Relaxed point defects in La3InO6 (Cmc21)

Each is one defect in a periodic cell, named by the atoms that it adds and removes. Nearby atoms may have rearranged, and its site needn't be the most stable one. Unless it was free, the lattice is the bulk crystal's, which may come from another functional.

One interstitial Fe atom (FeIn6La18O36, atomic moments summing to 3.8 μB), loosely relaxed in r2SCAN:
61
Lattice="-4.733 5.9511 -5.8425 -4.733 -5.9511 -5.8425 -9.466 0 5.8425" pbc="T T T"
O -10.969 0.128 -10.112
La -9.403 -1.247 -8.785
O -8.103 2.923 -7.38
O -6.254 -3.07 -7.264
O -14.085 -0.54 -7.318
O -10.937 -0.271 -7.193
O -7.922 -0.073 -7.186
La -9.51 1.26 -5.898
La -7.529 4.634 -5.658
La -12.319 -1.367 -5.64
La -16.012 -1.215 -5.616
La -6.545 -1.21 -5.61
In -9.358 -3.917 -5.502
In -4.676 2.218 -5.442
O -4.55 -2.599 -4.779
O -10.87 -2.839 -4.451
O -14.188 -2.593 -4.541
O -14.23 0.448 -4.487
O -9.403 3.343 -4.535
O -4.686 0.391 -4.44
O -17.405 0.195 -4.282
O -11.112 0.199 -4.309
O -8.049 0.161 -4.257
O -6.213 3.076 -4.322
O -7.869 -2.843 -4.201
O -12.665 3.209 -4.231
La -9.731 -1.173 -3.017
La -11.349 -4.599 -2.697
In -4.727 -1.898 -2.692
La -6.531 1.183 -2.678
La -12.447 1.322 -2.679
La -16.104 1.382 -2.737
La -7.718 -4.988 -2.63
In -14.237 -2.123 -2.551
La -2.848 1.334 -2.643
Fe -7.211 -2.164 -2.483
In -9.458 3.614 -2.528
O -9.484 -3.377 -1.662
O -12.643 -3.014 -1.561
O -14.23 -0.296 -1.554
O -14.275 2.664 -1.583
O -4.727 2.725 -1.588
O -7.896 -0.516 -1.417
O -10.997 -0.077 -1.383
O -1.458 -0.133 -1.355
O -7.982 2.619 -1.428
O -11.015 2.818 -1.409
O -6.595 -3.286 -1.077
O -4.5 0.05 -1.132
La -14.18 -4.684 -0.001
La -9.499 1.22 -0.007
La -12.305 -1.268 0.212
In -9.339 -3.668 0.357
La -6.497 -1.231 0.416
O -10.884 -2.744 1.444
O -7.965 0.225 1.541
O -12.634 3.171 1.48
O -10.961 0.207 1.581
O -4.789 0.373 1.619
La -9.454 -1.185 2.913
O -7.911 -0.106 4.487

One interstitial Fe atom (FeIn6La18O36, charge -2, atomic moments summing to 2 μB), loosely relaxed in r2SCAN:
61
Lattice="-4.733 5.9511 -5.8425 -4.733 -5.9511 -5.8425 -9.466 0 5.8425" pbc="T T T"
O -11.017 0.249 -10.105
La -9.504 -1.19 -8.835
O -6.258 -3.066 -7.439
O -8.02 2.942 -7.38
O -14.32 -0.422 -7.294
O -11.007 -0.175 -7.219
O -8.05 -0.126 -7.247
La -9.555 1.26 -5.9
La -6.943 -1.519 -5.771
In -9.551 -4.061 -5.564
La -12.381 -1.312 -5.625
La -16.054 -1.233 -5.551
La -7.607 4.691 -5.602
In -13.685 1.925 -5.518
In -4.686 2.226 -5.505
Fe -4.601 -0.249 -5.253
O -4.618 -2.328 -4.724
O -14.202 -2.743 -4.602
O -10.983 -2.911 -4.515
O -9.394 3.299 -4.549
O -8.072 -2.996 -4.421
O -8.021 0.145 -4.373
O -6.195 3.204 -4.376
O -10.985 0.113 -4.275
O -17.487 0.295 -4.29
O -12.378 3.282 -3.997
O -14.399 -0.151 -3.895
O -4.796 0.017 -3.494
La -9.469 -1.258 -3.036
La -2.799 1.284 -2.815
La -6.712 1.379 -2.773
La -11.346 -4.67 -2.706
In -14.243 -1.998 -2.662
La -16.061 1.323 -2.669
La -7.685 -4.692 -2.648
In -4.743 -1.937 -2.59
La -12.356 1.264 -2.599
In -9.666 3.768 -2.572
O -14.242 2.684 -1.676
O -12.842 -3.183 -1.633
O -6.256 -3.013 -1.607
O -4.715 2.607 -1.647
O -9.864 -3.088 -1.528
O -8.052 2.875 -1.522
O -10.881 -0.173 -1.446
O -7.932 -0.141 -1.418
O -1.508 -0.082 -1.361
O -11.033 2.78 -1.328
O -14.036 -0.407 -1.228
O -4.72 -0.302 -0.98
La -14.232 -4.665 -0.074
La -11.72 -1.806 -0.045
La -9.46 1.229 -0.049
La -6.6 -1.278 0.241
O -10.576 -3.09 1.481
O -10.932 -0.02 1.498
O -7.953 0.188 1.521
O -12.7 3.248 1.521
O -4.766 0.319 1.674
La -9.376 -1.263 2.904
O -7.978 -0.121 4.532

One interstitial Fe atom (FeIn6La18O36, charge -4, atomic moments summing to 3.8 μB), loosely relaxed in r2SCAN:
61
Lattice="-4.733 5.9511 -5.8425 -4.733 -5.9511 -5.8425 -9.466 0 5.8425" pbc="T T T"
La -9.428 -1.224 -8.817
O -8.066 3.007 -7.446
O -10.925 -0.198 -7.21
O -7.943 -0.061 -7.18
O -14.023 -0.272 -6.979
O -6.505 -3.319 -6.849
La -9.455 1.288 -5.878
In -9.347 -4.08 -5.648
La -12.243 -1.385 -5.58
La -6.368 -0.89 -5.585
In -5.11 2.143 -5.595
La -7.667 4.792 -5.621
La -15.987 -1.425 -5.534
In -14.17 1.992 -5.484
Fe -6.911 -3.645 -5.09
O -13.996 -2.7 -4.776
O -4.7 -2.776 -4.676
O -9.413 3.265 -4.555
O -10.722 -2.913 -4.456
O -12.701 3.066 -4.433
O -6.267 -5.43 -4.296
O -17.368 0.121 -4.327
O -10.94 0.125 -4.274
O -7.983 0.249 -4.287
O -14.168 0.347 -4.229
O -6.355 3.571 -4.178
O -4.608 -0.174 -3.884
O -7.263 -2.435 -3.667
La -9.358 -1.231 -2.972
La -11.382 -4.595 -2.783
La -2.898 1.26 -2.771
In -4.973 -2.036 -2.671
La -16.087 1.386 -2.697
La -6.656 1.429 -2.729
In -14.6 -2.018 -2.614
La -12.34 1.252 -2.643
In -9.47 4.025 -2.598
La -7.652 -4.729 -2.453
O -4.809 2.612 -1.854
O -14.147 2.692 -1.855
O -9.541 -3.336 -1.602
O -12.893 -3.138 -1.617
O -10.917 2.888 -1.547
O -7.993 2.909 -1.545
O -10.888 -0.215 -1.396
O -1.419 -0.214 -1.408
O -7.924 -0.115 -1.382
O -6.225 -3.184 -1.282
O -4.89 -0.335 -1.174
O -13.898 -0.24 -1.248
La -13.967 -4.799 -0.152
La -9.447 1.24 -0.116
La -12.319 -1.356 0.175
La -6.587 -1.324 0.273
O -12.845 2.977 1.289
O -10.956 -2.915 1.357
O -10.967 0.157 1.505
O -7.981 0.187 1.513
O -4.913 -0.087 1.955
La -9.445 -1.262 2.813
O -7.788 -0.238 4.411

One interstitial Fe atom (FeIn6La18O36, charge -3, atomic moments summing to 1.1 μB), loosely relaxed in r2SCAN:
61
Lattice="-4.733 5.9511 -5.8425 -4.733 -5.9511 -5.8425 -9.466 0 5.8425" pbc="T T T"
O -11.021 0.268 -10.104
La -9.496 -1.188 -8.84
O -6.275 -3.073 -7.44
O -14.309 -0.435 -7.283
O -8.022 2.916 -7.337
O -11.011 -0.178 -7.213
O -8.047 -0.12 -7.245
La -9.553 1.253 -5.896
La -6.877 -1.477 -5.746
In -9.521 -4.068 -5.573
La -12.383 -1.309 -5.621
La -7.597 4.697 -5.594
La -16.07 -1.23 -5.548
In -13.699 1.935 -5.502
In -4.694 2.172 -5.49
Fe -4.604 -0.291 -5.278
O -4.596 -2.336 -4.789
O -14.193 -2.751 -4.612
O -9.4 3.306 -4.553
O -10.968 -2.915 -4.53
O -8.056 -2.987 -4.416
O -8.039 0.163 -4.359
O -6.202 3.227 -4.353
O -11.008 0.11 -4.266
O -17.492 0.316 -4.29
O -14.425 -0.131 -3.974
O -12.392 3.283 -3.999
O -4.817 -0.096 -3.492
La -9.472 -1.254 -3.037
La -2.83 1.271 -2.826
La -6.682 1.357 -2.781
La -11.343 -4.663 -2.697
In -14.261 -2.006 -2.677
La -16.038 1.312 -2.664
La -7.687 -4.686 -2.629
In -4.739 -1.989 -2.586
La -12.381 1.252 -2.559
In -9.656 3.764 -2.573
O -4.725 2.607 -1.668
O -14.254 2.716 -1.672
O -12.841 -3.184 -1.635
O -9.849 -3.096 -1.557
O -6.254 -3.034 -1.555
O -8.049 2.86 -1.527
O -10.871 -0.165 -1.444
O -7.915 -0.156 -1.419
O -1.523 -0.085 -1.366
O -14.03 -0.384 -1.334
O -11.024 2.774 -1.332
O -4.713 -0.226 -0.935
La -14.237 -4.657 -0.086
La -9.446 1.217 -0.053
La -11.774 -1.763 -0.028
La -6.594 -1.27 0.254
O -10.6 -3.072 1.473
O -10.916 0.002 1.504
O -7.939 0.197 1.519
O -12.698 3.276 1.54
O -4.754 0.332 1.712
La -9.382 -1.26 2.897
O -7.979 -0.122 4.527

One interstitial Fe atom (FeIn6La18O36, charge -1, atomic moments summing to 2.7 μB), loosely relaxed in r2SCAN:
61
Lattice="-4.733 5.9511 -5.8425 -4.733 -5.9511 -5.8425 -9.466 0 5.8425" pbc="T T T"
O -11.002 0.259 -10.121
La -9.517 -1.178 -8.837
O -6.193 -3.084 -7.458
O -8.004 2.976 -7.393
O -14.244 -0.368 -7.198
O -11 -0.151 -7.193
O -8.062 -0.109 -7.241
La -9.532 1.257 -5.872
La -7.017 -1.6 -5.809
La -12.323 -1.343 -5.607
La -16.054 -1.24 -5.569
La -7.622 4.714 -5.596
In -4.72 2.25 -5.51
In -13.871 1.874 -5.448
Fe -4.688 -0.237 -5.28
O -4.697 -2.33 -4.746
O -14.231 -2.703 -4.597
O -10.998 -2.992 -4.505
O -9.439 3.297 -4.535
O -8.12 -3.032 -4.406
O -6.229 3.207 -4.366
O -10.98 0.112 -4.265
O -8.011 0.1 -4.347
O -17.459 0.268 -4.286
O -12.567 3.09 -4.226
O -14.235 0.008 -4.008
O -4.744 0.005 -3.498
La -9.452 -1.266 -2.994
La -6.679 1.348 -2.771
La -2.78 1.323 -2.819
La -11.338 -4.682 -2.698
In -14.201 -1.98 -2.668
La -7.673 -4.669 -2.627
In -4.754 -1.936 -2.601
La -16.07 1.32 -2.638
La -12.31 1.286 -2.587
In -9.535 3.87 -2.569
O -14.209 2.69 -1.694
O -12.763 -3.116 -1.641
O -6.247 -3.008 -1.581
O -4.635 2.644 -1.612
O -9.671 -3.205 -1.533
O -7.996 2.881 -1.515
O -10.876 -0.168 -1.414
O -7.936 -0.135 -1.411
O -1.512 -0.088 -1.366
O -10.977 2.852 -1.415
O -14.181 -0.369 -1.273
O -4.778 -0.245 -0.955
La -14.219 -4.68 -0.068
La -11.818 -1.714 0.026
La -9.427 1.228 -0.042
La -6.63 -1.319 0.231
In -4.83 1.81 0.28
O -10.716 -3.098 1.456
O -10.917 0.012 1.5
O -7.948 0.132 1.546
O -12.715 3.246 1.49
O -4.744 0.244 1.737
La -9.417 -1.247 2.91
O -7.978 -0.132 4.517

One interstitial Fe atom (FeIn6La18O36, charge +1, atomic moments summing to 3 μB), loosely relaxed in r2SCAN:
61
Lattice="-4.733 5.9511 -5.8425 -4.733 -5.9511 -5.8425 -9.466 0 5.8425" pbc="T T T"
O -10.975 0.121 -10.094
La -9.436 -1.254 -8.765
O -14.137 -0.477 -7.408
O -8.021 2.823 -7.307
O -6.258 -3.095 -7.229
O -10.974 -0.236 -7.17
O -7.957 -0.121 -7.172
La -9.5 1.24 -5.877
La -4.74 -4.695 -5.826
La -12.41 -1.286 -5.624
La -16.06 -1.247 -5.604
La -6.541 -1.184 -5.623
La -7.556 4.636 -5.64
In -9.418 -3.716 -5.423
In -4.704 2.218 -5.442
O -4.614 -2.6 -4.603
O -14.22 -2.602 -4.531
O -14.245 0.412 -4.524
O -4.742 0.374 -4.473
O -9.429 3.352 -4.53
O -10.966 -2.775 -4.381
O -17.44 0.162 -4.262
O -11.141 0.23 -4.296
O -6.235 3.089 -4.317
O -12.678 3.19 -4.303
O -7.868 -2.805 -4.228
O -8.09 0.143 -4.243
La -9.815 -1.16 -2.965
La -7.69 -4.912 -2.659
La -11.352 -4.628 -2.662
La -6.565 1.213 -2.707
La -16.098 1.321 -2.718
La -12.459 1.343 -2.664
In -4.688 -2.087 -2.592
Fe -7.275 -1.953 -2.607
La -2.867 1.292 -2.638
In -14.242 -2.168 -2.534
In -9.466 3.62 -2.518
O -9.476 -3.374 -1.653
O -14.248 -0.322 -1.569
O -4.735 2.606 -1.571
O -14.27 2.654 -1.587
O -12.665 -3.048 -1.489
O -4.574 -0.308 -1.452
O -6.322 -3.145 -1.368
O -7.848 -0.494 -1.435
O -7.99 2.65 -1.406
O -11.024 2.821 -1.404
O -11.034 -0.068 -1.331
O -1.474 -0.141 -1.331
La -9.505 1.239 0.023
La -12.346 -1.262 0.255
In -9.42 -3.683 0.365
La -6.5 -1.232 0.401
O -4.734 0.428 1.434
O -10.934 -2.763 1.476
O -12.67 3.146 1.508
O -10.973 0.19 1.596
O -7.956 0.214 1.553
La -9.47 -1.194 2.922
O -7.94 -0.109 4.501

One interstitial Fe atom (FeIn6La18O36, charge +3, atomic moments summing to 2.9 μB), loosely relaxed in r2SCAN:
61
Lattice="-4.733 5.9511 -5.8425 -4.733 -5.9511 -5.8425 -9.466 0 5.8425" pbc="T T T"
O -10.976 0.069 -10.085
La -9.43 -1.218 -8.738
O -14.124 -0.456 -7.435
O -6.021 -3.148 -7.291
O -8.163 2.717 -7.203
O -7.941 -0.164 -7.097
O -10.917 -0.047 -7.102
La -4.783 -4.761 -5.765
La -6.404 -1.263 -5.785
La -12.404 -1.251 -5.659
La -9.396 1.075 -5.675
La -16.07 -1.24 -5.568
La -7.605 4.616 -5.617
In -9.407 -3.715 -5.407
In -14.25 2.211 -5.442
In -4.699 2.217 -5.429
O -14.209 -2.58 -4.578
O -4.664 -2.607 -4.564
O -14.277 0.367 -4.489
O -4.699 0.364 -4.459
O -9.501 3.28 -4.543
O -11.013 -2.863 -4.441
O -12.7 3.144 -4.382
O -7.786 -2.841 -4.258
O -6.285 3.028 -4.314
O -11.109 0.124 -4.187
O -17.454 0.17 -4.203
O -7.894 -0.223 -4.073
Fe -7.502 -1.589 -2.91
La -7.673 -4.852 -2.68
La -11.306 -4.772 -2.709
La -10.254 -1.448 -2.664
La -16.111 1.331 -2.669
La -12.453 1.409 -2.655
In -14.065 -2.12 -2.6
In -4.651 -2.119 -2.588
La -6.461 1.345 -2.636
La -2.799 1.327 -2.64
In -9.477 3.649 -2.535
O -6.563 -2.767 -1.831
O -12.274 -2.72 -1.714
O -9.471 -3.5 -1.618
O -14.256 -0.309 -1.572
O -4.656 2.636 -1.552
O -14.292 2.662 -1.569
O -7.916 -0.468 -1.534
O -4.684 -0.339 -1.52
O -7.958 2.707 -1.435
O -11.034 2.883 -1.404
O -1.522 -0.178 -1.304
O -11.105 0.047 -1.202
La -9.488 1.291 0.032
La -6.554 -1.304 0.303
La -12.35 -1.19 0.362
O -4.685 0.394 1.393
O -10.977 -2.759 1.534
O -7.932 0.144 1.498
O -12.697 3.171 1.541
O -10.926 0.211 1.641
La -9.468 -1.201 2.938
O -7.969 -0.043 4.521

One interstitial N atom (In6La18NO36, charge -3), loosely relaxed in r2SCAN:
61
Lattice="-4.733 5.9511 -5.8425 -4.733 -5.9511 -5.8425 -9.466 0 5.8425" pbc="T T T"
O -10.963 0.108 -10.107
La -9.47 -1.291 -8.804
O -7.96 2.866 -7.363
O -8.001 -0.224 -7.23
O -10.99 -0.138 -7.207
O -14.266 -0.333 -7.076
La -9.442 1.232 -5.917
La -6.799 -1.524 -5.65
La -16.081 -1.348 -5.61
La -12.393 -1.21 -5.581
La -7.579 4.593 -5.576
In -4.717 1.884 -5.506
In -14.228 2.187 -5.477
O -14.323 -2.627 -4.618
O -9.477 3.211 -4.581
O -4.895 -2.698 -4.475
O -8.317 -2.974 -4.413
O -14.097 0.421 -4.439
O -6.206 2.939 -4.431
O -12.711 3.169 -4.404
O -7.943 0.069 -4.264
O -10.916 0.233 -4.323
O -17.396 0.108 -4.248
O -4.613 0.137 -3.812
O -11.718 -2.428 -3.584
La -9.565 -1.233 -2.916
La -7.569 -4.63 -2.74
La -6.595 1.267 -2.667
La -2.774 1.341 -2.652
La -12.268 1.371 -2.729
La -11.272 -4.705 -2.634
In -13.736 -2.353 -2.642
In -4.719 -1.953 -2.555
La -16.012 1.244 -2.641
In -9.412 3.993 -2.629
O -14.087 -0.284 -2.017
O -14.142 2.641 -1.672
O -4.544 2.644 -1.719
O -9.422 -3.342 -1.62
O -15.429 -3.085 -1.553
O -6.224 -3.028 -1.497
O -10.886 2.901 -1.542
O -7.924 2.959 -1.541
O -7.995 -0.166 -1.346
O -1.482 -0.167 -1.309
O -10.988 -0.111 -1.307
O -12.584 -3.237 -1.096
O -4.68 -0.39 -1.115
N -14.334 -0.094 -0.546
La -14.153 -4.747 0.026
La -9.441 1.249 -0.038
La -6.566 -1.243 0.277
In -5.176 1.964 0.28
La -12.354 -1.278 0.353
O -12.736 2.995 1.376
O -10.961 -2.856 1.562
O -10.916 0.166 1.58
O -7.966 0.188 1.632
O -4.609 -0.075 1.881
La -9.458 -1.231 2.922
O -7.941 -0.172 4.489

One interstitial N atom (In6La18NO36, charge -1), loosely relaxed in r2SCAN:
61
Lattice="-4.733 5.9511 -5.8425 -4.733 -5.9511 -5.8425 -9.466 0 5.8425" pbc="T T T"
O -10.974 0.129 -10.063
La -9.483 -1.242 -8.718
O -14.274 -0.417 -7.279
O -8.004 2.897 -7.298
O -6.231 -3.129 -7.226
O -10.994 -0.137 -7.158
O -7.993 -0.147 -7.159
La -9.483 1.257 -5.864
La -4.733 -4.762 -5.818
La -16.041 -1.273 -5.567
La -12.354 -1.298 -5.597
La -6.641 -1.339 -5.57
In -14.191 2.182 -5.454
In -4.728 2.314 -5.493
La -7.643 4.676 -5.548
In -9.509 -3.902 -5.447
O -4.752 0.217 -5.081
O -4.745 -2.717 -4.583
O -14.219 -2.629 -4.535
O -14.209 0.352 -4.5
O -9.49 3.338 -4.495
O -11 -2.872 -4.359
O -8.012 -2.866 -4.364
O -10.999 0.143 -4.258
O -8.03 0.16 -4.255
O -12.693 3.096 -4.326
O -6.241 3.074 -4.328
O -17.428 0.112 -4.225
N -4.774 0.005 -3.582
La -9.505 -1.253 -2.95
La -7.575 -4.629 -2.677
La -12.391 1.201 -2.669
La -16.104 1.276 -2.66
La -11.316 -4.718 -2.648
In -4.729 -1.972 -2.578
La -6.685 1.293 -2.626
La -2.86 1.262 -2.59
In -14.194 -2.25 -2.534
In -9.562 3.755 -2.504
O -14.227 -0.359 -1.738
O -9.461 -3.365 -1.605
O -14.234 2.588 -1.65
O -4.769 2.637 -1.562
O -6.217 -3.032 -1.476
O -12.683 -3.163 -1.419
O -11.047 2.779 -1.393
O -8.042 2.846 -1.388
O -11.005 -0.211 -1.335
O -8.024 -0.179 -1.315
O -1.504 -0.2 -1.294
O -4.745 -0.272 -1.053
La -9.528 1.198 0.008
La -12.34 -1.352 0.266
La -6.623 -1.29 0.253
O -10.962 -2.848 1.509
O -12.698 3.078 1.53
O -10.979 0.14 1.606
O -7.977 0.151 1.607
O -4.72 0.382 1.652
La -9.476 -1.239 2.924
O -7.957 -0.211 4.528

One interstitial N atom (In6La18NO36, charge +1), loosely relaxed in r2SCAN:
61
Lattice="-4.733 5.9511 -5.8425 -4.733 -5.9511 -5.8425 -9.466 0 5.8425" pbc="T T T"
O -11.036 0.123 -10.13
O -8.01 0.069 -9.78
La -9.737 -1.41 -8.783
N -7.386 -0.785 -8.719
O -14.182 -0.362 -7.353
O -7.862 -0.252 -7.442
O -7.959 2.788 -7.262
O -6.23 -3.139 -7.199
O -10.98 -0.169 -7.16
La -4.815 -4.695 -5.857
La -9.504 1.261 -5.871
La -7.638 4.679 -5.655
La -12.362 -1.25 -5.558
La -6.536 -1.318 -5.54
In -4.782 2.069 -5.506
In -14.108 2.224 -5.472
In -9.478 -3.761 -5.44
O -14.226 -2.562 -4.509
O -4.721 -2.623 -4.521
O -9.474 3.342 -4.54
O -7.968 0.13 -4.363
O -4.794 0.297 -4.411
O -14.137 0.421 -4.431
O -6.288 3.053 -4.407
O -10.962 -2.793 -4.336
O -7.939 -2.838 -4.346
O -10.945 0.201 -4.271
O -12.655 3.181 -4.321
La -9.476 -1.229 -2.94
La -7.629 -4.693 -2.679
La -6.604 1.204 -2.685
La -12.258 1.314 -2.671
La -2.864 1.299 -2.71
La -15.888 1.451 -2.69
La -11.371 -4.609 -2.626
In -4.748 -2.234 -2.523
In -14.304 -2.061 -2.52
In -9.413 3.783 -2.542
O -9.475 -3.345 -1.623
O -4.755 2.516 -1.611
O -14.137 2.677 -1.613
O -4.74 -0.417 -1.524
O -7.893 2.85 -1.451
O -6.259 -3.152 -1.401
O -12.765 -3.072 -1.449
O -14.12 -0.264 -1.445
O -1.513 -0.125 -1.356
O -10.915 2.853 -1.409
O -7.957 -0.162 -1.348
O -10.936 -0.139 -1.34
La -9.445 1.24 -0.003
La -12.301 -1.275 0.212
La -6.573 -1.23 0.271
La -11.356 4.58 0.252
O -4.747 0.36 1.39
O -12.724 2.998 1.36
O -10.913 -2.799 1.463
O -10.956 0.171 1.575
O -7.944 0.206 1.616
La -9.431 -1.16 2.909
O -7.971 -0.098 4.627

One interstitial N atom (In6La18NO36, charge +3), loosely relaxed in r2SCAN:
61
Lattice="-4.733 5.9511 -5.8425 -4.733 -5.9511 -5.8425 -9.466 0 5.8425" pbc="T T T"
O -10.492 0.614 -9.895
O -8.377 0.599 -9.945
N -9.423 1.14 -9.414
La -9.426 -1.521 -8.48
O -6.297 -3.027 -7.434
O -14.18 -0.415 -7.356
O -10.983 -0.267 -7.223
O -7.932 -0.191 -7.208
O -7.96 2.814 -7.2
La -9.495 1.188 -5.839
La -7.669 4.613 -5.678
La -12.291 -1.406 -5.599
La -6.57 -1.233 -5.561
In -9.291 -3.834 -5.384
In -14.349 2.144 -5.394
In -4.745 2.344 -5.385
O -14.199 -2.592 -4.617
O -4.716 -2.576 -4.622
O -9.48 3.311 -4.559
O -4.736 0.475 -4.472
O -10.869 -2.901 -4.396
O -14.542 0.311 -4.408
O -12.779 3.057 -4.36
O -7.839 -2.85 -4.268
O -11.027 0.112 -4.271
O -7.978 0.145 -4.266
O -6.227 3.315 -4.257
La -9.479 -1.257 -2.926
La -11.328 -4.663 -2.751
La -2.912 1.2 -2.764
In -14.275 -1.985 -2.678
La -6.594 1.17 -2.651
La -12.284 1.307 -2.668
In -4.758 -2.324 -2.571
In -9.373 3.731 -2.571
La -7.738 -4.685 -2.482
La -15.929 1.346 -2.501
O -12.734 -3.033 -1.639
O -4.746 -0.484 -1.585
O -14.173 2.677 -1.551
O -9.521 -3.385 -1.548
O -14.177 -0.281 -1.517
O -4.706 2.432 -1.541
O -10.935 2.846 -1.453
O -6.254 -3.214 -1.398
O -7.906 2.764 -1.448
O -7.953 -0.23 -1.347
O -10.944 -0.137 -1.346
O -1.545 -0.087 -1.311
La -14.229 -4.458 -0.471
La -9.422 1.207 -0.027
La -11.289 4.625 0.111
La -6.631 -1.392 0.222
La -12.32 -1.239 0.194
O -4.446 0.289 1.418
O -12.693 3.295 1.543
O -11.061 -2.811 1.573
O -10.948 0.144 1.568
O -7.928 0.099 1.58
La -9.46 -1.249 2.876
O -7.958 -0.056 4.526

One interstitial N atom (In6La18NO36, charge -2, atomic moments summing to 0.7 μB), loosely relaxed in r2SCAN:
61
Lattice="-4.733 5.9511 -5.8425 -4.733 -5.9511 -5.8425 -9.466 0 5.8425" pbc="T T T"
O -10.979 0.088 -10.09
La -9.478 -1.286 -8.789
O -7.982 2.906 -7.361
O -14.226 -0.362 -7.177
O -8.015 -0.206 -7.221
O -10.976 -0.12 -7.191
La -9.439 1.236 -5.898
La -6.782 -1.513 -5.655
La -16.073 -1.334 -5.587
La -12.384 -1.212 -5.59
La -7.55 4.581 -5.597
In -4.707 1.897 -5.521
In -14.242 2.204 -5.462
O -14.313 -2.623 -4.614
O -9.456 3.275 -4.553
O -4.907 -2.7 -4.47
O -14.141 0.392 -4.498
O -8.312 -3.005 -4.444
O -6.204 2.926 -4.434
O -12.715 3.154 -4.381
O -7.962 0.065 -4.271
O -10.928 0.233 -4.313
O -17.412 0.104 -4.234
O -4.604 0.096 -3.793
O -11.658 -2.514 -3.668
La -9.576 -1.242 -2.921
La -7.556 -4.617 -2.709
La -6.605 1.256 -2.688
La -12.281 1.36 -2.713
La -2.754 1.352 -2.671
La -11.277 -4.714 -2.611
In -13.734 -2.357 -2.65
In -4.726 -1.904 -2.556
La -16.032 1.258 -2.64
In -9.421 3.925 -2.597
O -14.096 -0.278 -2.031
O -4.585 2.613 -1.662
O -14.159 2.651 -1.675
O -9.411 -3.346 -1.608
O -15.437 -3.078 -1.557
O -6.225 -2.99 -1.505
O -10.901 2.874 -1.508
O -7.907 2.923 -1.51
O -7.988 -0.165 -1.349
O -1.485 -0.154 -1.308
O -10.991 -0.136 -1.315
O -12.589 -3.215 -1.109
O -4.7 -0.303 -1.064
N -14.33 -0.084 -0.559
La -14.159 -4.738 0.042
La -9.448 1.242 -0.038
La -6.61 -1.28 0.268
In -4.969 1.784 0.268
La -12.36 -1.277 0.363
O -12.748 3.006 1.395
O -10.971 -2.849 1.573
O -10.91 0.171 1.586
O -7.945 0.197 1.616
O -4.703 0.134 1.769
La -9.452 -1.225 2.933
O -7.94 -0.17 4.51

One interstitial N atom (In6La18NO36, atomic moments summing to 0.7 μB), loosely relaxed in r2SCAN:
61
Lattice="-4.733 5.9511 -5.8425 -4.733 -5.9511 -5.8425 -9.466 0 5.8425" pbc="T T T"
O -10.983 0.131 -10.058
La -9.491 -1.23 -8.711
O -6.226 -3.139 -7.25
O -14.275 -0.398 -7.29
O -7.988 2.875 -7.297
O -7.988 -0.163 -7.162
O -10.99 -0.139 -7.148
La -4.731 -4.77 -5.805
La -9.47 1.247 -5.848
La -6.675 -1.382 -5.613
La -16.029 -1.266 -5.563
La -12.346 -1.289 -5.582
In -14.169 2.163 -5.457
In -4.717 2.402 -5.513
La -7.658 4.679 -5.545
In -9.531 -3.878 -5.427
O -4.748 0.255 -5.042
O -4.742 -2.659 -4.565
O -14.219 -2.633 -4.539
O -14.19 0.339 -4.481
O -9.486 3.328 -4.488
O -8.005 -2.878 -4.369
O -11.01 -2.861 -4.337
O -10.966 0.144 -4.254
O -12.684 3.094 -4.328
O -6.242 3.077 -4.327
O -17.434 0.114 -4.225
O -7.959 0.145 -4.246
N -4.791 0.091 -3.664
La -9.481 -1.251 -2.939
La -7.589 -4.65 -2.661
La -12.371 1.205 -2.677
La -16.093 1.265 -2.663
La -11.334 -4.726 -2.648
In -14.181 -2.239 -2.551
In -4.736 -2.028 -2.553
La -2.835 1.299 -2.565
La -6.732 1.36 -2.594
In -9.583 3.769 -2.503
O -14.207 -0.379 -1.693
O -14.229 2.584 -1.668
O -9.474 -3.365 -1.605
O -4.769 2.622 -1.55
O -6.235 -3.052 -1.469
O -12.702 -3.185 -1.421
O -11.05 2.781 -1.381
O -8.05 2.86 -1.394
O -10.992 -0.217 -1.341
O -1.505 -0.186 -1.284
O -8.018 -0.147 -1.306
O -4.728 -0.34 -1.136
La -9.547 1.197 0.026
La -12.291 -1.405 0.21
La -6.629 -1.287 0.255
O -10.956 -2.873 1.488
O -12.691 3.079 1.544
O -11.046 0.125 1.614
O -8.001 0.146 1.612
O -4.748 0.359 1.599
La -9.491 -1.236 2.915
O -7.971 -0.222 4.539

One interstitial N atom (In6La18NO36, charge +2, atomic moments summing to 0.8 μB), loosely relaxed in r2SCAN:
61
Lattice="-4.733 5.9511 -5.8425 -4.733 -5.9511 -5.8425 -9.466 0 5.8425" pbc="T T T"
O -8.337 0.439 -9.995
O -10.555 0.466 -9.959
N -9.433 0.996 -9.369
La -9.443 -1.462 -8.528
O -6.286 -3.044 -7.39
O -14.192 -0.396 -7.378
O -11 -0.267 -7.181
O -7.923 -0.204 -7.179
O -7.946 2.811 -7.201
La -9.489 1.194 -5.851
La -16.051 -1.297 -5.686
La -7.645 4.629 -5.67
La -12.327 -1.364 -5.586
La -6.567 -1.224 -5.55
In -9.322 -3.793 -5.394
In -14.314 2.172 -5.413
In -4.754 2.33 -5.409
O -4.699 -2.473 -4.65
O -14.217 -2.584 -4.59
O -9.473 3.323 -4.556
O -4.736 0.485 -4.468
O -10.898 -2.875 -4.385
O -14.492 0.334 -4.443
O -12.752 3.077 -4.361
O -7.864 -2.83 -4.268
O -11.028 0.13 -4.261
O -7.99 0.162 -4.251
O -6.243 3.269 -4.268
La -9.479 -1.243 -2.92
La -11.318 -4.663 -2.731
La -6.591 1.187 -2.656
La -2.901 1.218 -2.746
La -12.303 1.315 -2.663
In -4.742 -2.365 -2.598
In -14.253 -2.037 -2.631
La -15.983 1.318 -2.555
In -9.4 3.739 -2.563
La -7.69 -4.695 -2.532
O -9.491 -3.38 -1.571
O -12.707 -3.043 -1.585
O -4.739 -0.511 -1.592
O -4.713 2.451 -1.556
O -14.201 2.664 -1.576
O -14.175 -0.279 -1.546
O -6.251 -3.211 -1.402
O -7.925 2.779 -1.439
O -10.958 2.869 -1.433
O -7.953 -0.215 -1.339
O -10.94 -0.113 -1.346
O -1.533 -0.096 -1.319
La -14.217 -4.49 -0.354
La -9.421 1.224 -0.02
La -6.601 -1.367 0.21
La -12.319 -1.224 0.212
O -4.482 0.312 1.383
O -12.694 3.257 1.532
O -11.038 -2.799 1.557
O -7.915 0.116 1.577
O -10.937 0.162 1.576
La -9.455 -1.235 2.884
O -7.954 -0.069 4.519
